Relaxed structures: KLiBr2

Films of KLiBr2 with (010) faces were cut to different thicknesses. Each has the bulk's composition, and bare surfaces. Indices refer to the conventional cell of the ordered crystal (Cmcm). The in-plane lattice was held at the bulk's, and all atoms relaxed.

KLiBr2 (Cmcm), relaxed in r2SCAN (VASP):
{"group": "Cmcm", "cell": {"a": 4.278, "b": 14.549, "c": 7.552}, "sites": [["Br", "4a", 0, 0, 0], ["Br", "4c", 0, 0.2942, 0.25], ["K", "4c", 0, 0.3792, 0.75], ["Li", "4c", 0, 0.1138, 0.75]]}

The (010) surface of KLiBr2 (Cmcm), 7.2 Å film, relaxed in HSE06 (VASP):
8
Lattice="7.6288 0 0 0 4.2904 0 0 0 19.0401" pbc="T T F"
Br 1.907 0 6.61
Li 1.907 2.145 7.757
K 5.722 0 7.944
Br 0 2.145 9.52
Br 3.814 2.145 9.52
K 1.907 0 11.096
Li 5.722 2.145 11.283
Br 5.722 0 12.431

The (010) surface of KLiBr2 (Cmcm), 7.2 Å film, relaxed in PBEsol (GPAW):
8
Lattice="7.4945 0 0 0 4.2524 0 0 0 19.0401" pbc="T T F"
Br 1.874 0 6.591
Li 1.874 2.126 7.758
K 5.621 0 7.958
Br 0 2.126 9.52
Br 3.747 2.126 9.52
K 1.874 0 11.082
Li 5.621 2.126 11.282
Br 5.621 0 12.449

The (010) surface of KLiBr2 (Cmcm), 7.2 Å film, relaxed in r2SCAN (VASP):
8
Lattice="7.5524 0 0 0 4.2782 0 0 0 19.0401" pbc="T T F"
Br 1.888 0 6.607
Li 1.888 2.139 7.767
K 5.664 0 7.92
Br 0 2.139 9.52
Br 3.776 2.139 9.52
K 1.888 0 11.121
Li 5.664 2.139 11.273
Br 5.664 0 12.434

The (010) surface of KLiBr2 (Cmcm), 14.5 Å film, relaxed in HSE06 (VASP):
16
Lattice="7.6288 0 0 0 4.2904 0 0 0 26.2784" pbc="T T F"
Br 1.907 0 6.597
K 5.722 0 7.849
Li 1.907 2.145 7.763
Br 3.843 2.145 9.494
Br 7.6 2.145 9.494
K 1.907 0 11.202
Li 5.722 2.145 11.189
Br 5.722 0 12.514
Br 1.907 2.145 13.764
Li 1.907 0 15.09
K 5.722 2.145 15.076
Br 0.029 0 16.785
Br 3.786 0 16.785
K 1.907 2.145 18.429
Li 5.722 0 18.515
Br 5.722 2.145 19.682

The (010) surface of KLiBr2 (Cmcm), 14.5 Å film, relaxed in PBEsol (GPAW):
16
Lattice="7.4945 0 0 0 4.2524 0 0 0 26.2784" pbc="T T F"
Br 1.874 0 6.617
Li 1.874 2.126 7.801
K 5.621 0 7.902
Br 3.775 2.126 9.529
Br 7.467 2.126 9.529
K 1.874 0 11.197
Li 5.621 2.126 11.246
Br 5.621 0 12.582
Br 1.874 2.126 13.696
Li 1.874 0 15.032
K 5.621 2.126 15.082
Br 0.028 0 16.749
Br 3.72 0 16.749
K 1.874 2.126 18.377
Li 5.621 0 18.477
Br 5.621 2.126 19.662

The (010) surface of KLiBr2 (Cmcm), 14.5 Å film, relaxed in r2SCAN (VASP):
16
Lattice="7.5524 0 0 0 4.2782 0 0 0 26.2784" pbc="T T F"
Br 1.888 0 6.594
K 5.664 0 7.843
Li 1.888 2.139 7.768
Br 3.798 2.139 9.501
Br 7.531 2.139 9.501
K 1.888 0 11.211
Li 5.664 2.139 11.193
Br 5.664 0 12.527
Br 1.888 2.139 13.751
Li 1.888 0 15.085
K 5.664 2.139 15.067
Br 0.022 0 16.777
Br 3.755 0 16.777
K 1.888 2.139 18.436
Li 5.664 0 18.511
Br 5.664 2.139 19.685

The (010) surface of KLiBr2 (Cmcm), 21.7 Å film, relaxed in HSE06 (VASP):
24
Lattice="7.6288 0 0 0 4.2904 0 0 0 33.5168" pbc="T T F"
Br 1.907 0 6.512
Li 1.907 2.145 7.675
K 5.722 0 7.782
Br 3.834 2.145 9.42
Br 7.609 2.145 9.42
Li 5.722 2.145 11.087
K 1.907 0 11.166
Br 5.722 0 12.423
Br 1.907 2.145 13.746
K 5.722 2.145 14.981
Li 1.907 0 15.096
Br 0 0 16.758
Br 3.814 0 16.758
Li 5.722 0 18.421
K 1.907 2.145 18.536
Br 5.722 2.145 19.77
Br 1.907 0 21.094
K 5.722 0 22.351
Li 1.907 2.145 22.429
Br 0.02 2.145 24.097
Br 3.794 2.145 24.097
K 1.907 0 25.735
Li 5.722 2.145 25.842
Br 5.722 0 27.005

The (010) surface of KLiBr2 (Cmcm), 21.7 Å film, relaxed in PBEsol (GPAW):
24
Lattice="7.4945 0 0 0 4.2524 0 0 0 33.5168" pbc="T T F"
Br 1.874 0 6.601
Li 1.874 2.126 7.785
K 5.621 0 7.892
Br 3.77 2.126 9.518
Br 7.472 2.126 9.518
K 1.874 0 11.206
Li 5.621 2.126 11.22
Br 5.621 0 12.553
Br 1.874 2.126 13.718
K 5.621 2.126 15.04
Li 1.874 0 15.069
Br 0 0 16.758
Br 3.747 0 16.758
Li 5.621 0 18.447
K 1.874 2.126 18.477
Br 5.621 2.126 19.799
Br 1.874 0 20.964
K 5.621 0 22.311
Li 1.874 2.126 22.297
Br 0.023 2.126 23.999
Br 3.724 2.126 23.999
K 1.874 0 25.625
Li 5.621 2.126 25.732
Br 5.621 0 26.916

The (010) surface of KLiBr2 (Cmcm), 21.7 Å film, relaxed in r2SCAN (VASP):
24
Lattice="7.5524 0 0 0 4.2782 0 0 0 33.5168" pbc="T T F"
Br 1.888 0 6.489
Li 1.888 2.139 7.658
K 5.664 0 7.766
Br 3.786 2.139 9.41
Br 7.542 2.139 9.41
Li 5.664 2.139 11.066
K 1.888 0 11.168
Br 5.664 0 12.424
Br 1.888 2.139 13.724
K 5.664 2.139 14.975
Li 1.888 0 15.082
Br 0 0 16.758
Br 3.776 0 16.758
Li 5.664 0 18.435
K 1.888 2.139 18.542
Br 5.664 2.139 19.793
Br 1.888 0 21.092
K 5.664 0 22.349
Li 1.888 2.139 22.451
Br 0.01 2.139 24.107
Br 3.766 2.139 24.107
K 1.888 0 25.751
Li 5.664 2.139 25.859
Br 5.664 0 27.028
